Relaxed structures: In0.0625Al0.9375P/In0.375Ga0.625P on In0.375Ga0.625P(001)

Each layer is strained to the substrate's lattice, and an alloy is one quasirandom cell.

Bulk In0.0625Al0.9375P, strained in its (001) plane (In0.0625Al0.9375P), relaxed in r2SCAN+rVV10:
{"group": "P-4m2", "cell": {"a": 7.925, "c": 10.738}, "sites": [["Al", "1b", 0.5, 0.5, 0], ["Al", "1c", 0.5, 0.5, 0.5], ["Al", "1d", 0, 0, 0.5], ["Al", "2g", 0, 0.5, 0.4996], ["Al", "2g", 0, 0.5, 0.9998], ["Al", "8l", 0.2518, 0.252, 0.2523], ["In", "1a", 0, 0, 0], ["P", "4j", 0, 0.25, 0.375], ["P", "4j", 0, 0.2623, 0.8669], ["P", "4k", 0.25, 0.5, 0.1252], ["P", "4k", 0.2513, 0.5, 0.6227]]}

A superlattice of the two layers (22 Al, 15 Ga, 11 In and 48 P atoms), relaxed in r2SCAN:
96
Lattice="7.9253 0 0 0 7.9253 0 0 0 32.9259" pbc="T T T"
In 0 7.872 0.647
Al 0 4.006 0.656
Al 3.963 3.997 0.696
Al 3.963 7.877 0.671
P 1.972 3.992 2.015
P 5.953 3.992 2.015
P 2.074 7.9 2.088
P 5.852 7.9 2.088
Al 1.992 1.996 3.346
Al 5.933 1.996 3.346
Al 1.992 5.931 3.396
Al 5.933 5.931 3.396
P 0 1.98 4.672
P 3.963 1.992 4.69
P 0 5.945 4.706
P 3.963 5.934 4.725
Al 0 0.006 6.024
Al 3.963 0.007 6.027
Al 0 3.956 6.022
Al 3.963 3.956 6.024
P 1.991 3.96 7.342
P 5.934 3.96 7.342
P 1.98 0.003 7.36
P 5.946 0.003 7.36
Al 1.994 1.992 8.677
Al 5.931 1.992 8.677
Al 1.994 5.933 8.678
Al 5.931 5.933 8.678
P 3.963 1.972 10.028
P 0 2.075 9.956
P 0 5.851 9.967
P 3.963 5.953 10.038
In 0 0.007 11.4
Al 3.963 0.008 11.392
Al 0 3.955 11.38
Al 3.963 3.955 11.35
P 2.001 3.948 12.7
P 5.924 3.948 12.7
P 2.084 0.014 12.828
P 5.841 0.014 12.828
Al 2.015 2.017 14.11
Al 5.91 2.017 14.11
Al 2.014 5.909 14.053
Al 5.912 5.909 14.053
P 0 5.86 15.297
P 0 2.074 15.383
P 3.963 5.922 15.407
P 3.963 1.996 15.494
Ga 0 4.009 16.752
Ga 3.963 4.001 16.792
In 0 7.891 16.798
Ga 3.963 7.877 16.774
P 1.976 4.057 18.093
P 5.95 4.057 18.093
P 2.097 7.824 18.204
P 5.828 7.824 18.204
In 2.021 2.014 19.575
In 5.905 2.014 19.575
Ga 2.015 5.903 19.571
Ga 5.91 5.903 19.571
P 0 5.938 20.852
P 0 1.973 21.033
P 3.963 5.831 20.972
P 3.963 2.089 21.154
In 0 4.001 22.485
Ga 3.963 4.001 22.492
In 0 7.873 22.487
In 3.963 7.882 22.488
P 2.087 3.983 23.925
P 5.838 3.983 23.925
P 1.981 7.919 24.039
P 5.944 7.919 24.039
Ga 2.016 2.021 25.297
Ga 5.91 2.021 25.297
Ga 2.015 5.918 25.291
Ga 5.91 5.918 25.291
P 0 5.839 26.536
P 0 2.099 26.583
P 3.963 5.95 26.642
P 3.963 1.978 26.691
Ga 0 4.002 27.989
Ga 3.963 3.997 27.974
In 0 7.903 27.978
Ga 3.963 7.891 28.015
P 1.999 4.051 29.302
P 5.927 4.051 29.302
P 2.072 7.832 29.418
P 5.853 7.832 29.417
In 2.024 2.016 30.796
In 5.901 2.016 30.796
Ga 2.018 5.903 30.776
Ga 5.907 5.903 30.776
P 0 5.837 32.064
P 3.963 5.916 32.193
P 0 2.083 32.26
P 3.963 1.987 32.393
